Zr2TiPt2Ni (P21/m)

This crystal was built from Hf3Pt2Ni (P21/m; itself a constructed crystal) by replacing Hf by Zr, then replacing Zr by Ti, then replacing 66.7% of the Ti by Zr in an ordered pattern.

The DFT code relaxed the cell in PBEsol, with the DFT code's soft PAW datasets, plane waves to 420 eV, Gaussian smearing of 0.1 eV. That geometry also served for the hybrid HSE06. A copy was also relaxed with the machine-learned potential MACE-MPA-0.

Computing times, on virtual CPUs of a shared AMD EPYC server
Method | k-points | One run
PBEsol | 6×8×4 | 2 min on 1 CPU
r2SCAN | 6×8×4 | 1.7 min on 1 CPU
HSE06 | 6×8×4 | 4.1 min on 8 CPUs
MACE-MPA-0 | n/a | under 1 s on 1 CPU
One run is the wall time to compute the 12-atom cell from scratch, at fixed geometry with those k-points, plus any analysis of its bands, orbitals and charges, which differs between methods.

The cell's proportions changed by 24% as it relaxed. The properties listed below are for a state with no moment on Ni. HSE06 tends to make a metal's bands too wide and its moments too large, so a GGA is often nearer to measurement. The density of states is a broadened average over interpolated bands, and can be 20% or more from the value at the Fermi level itself.

data_Zr2TiPt2Ni
_symmetry_space_group_name_H-M 'P21/m'
_symmetry_Int_Tables_number 11
_cell_length_a 5.214
_cell_length_b 4.219
_cell_length_c 9.271
_cell_angle_alpha 90
_cell_angle_beta 93.03
_cell_angle_gamma 90
loop_
_atom_site_label
_atom_site_fract_x
_atom_site_fract_y
_atom_site_fract_z
Ni1 0.2603 0.25 0.155
Ti1 0.0994 0.75 0.2819
Zr1 0.774 0.25 0.0422
Zr2 0.628 0.25 0.3771
Pt1 0.4131 0.25 0.8091
Pt2 0.1497 0.25 0.4571

Property | PBEsol | HSE06 | MACE-MPA-0
Formation energy (eV/atom) | −0.819 | n/a | −0.798
Volume per atom (Å³) | 16.97 | n/a | 17.61
Bulk modulus (GPa) | n/a | n/a | 142
Density of states within 0.4 eV of E_F (states/eV per atom) | 0.78 | 0.49 | n/a

It has no band gap in PBEsol. It has none in HSE06 either. The force field EAM has no result, as it relaxes the crystal to another structure.

At 0 K, MACE-MPA-0 finds it unstable, with imaginary vibration in a supercell of 48 atoms (down to 28i cm⁻¹).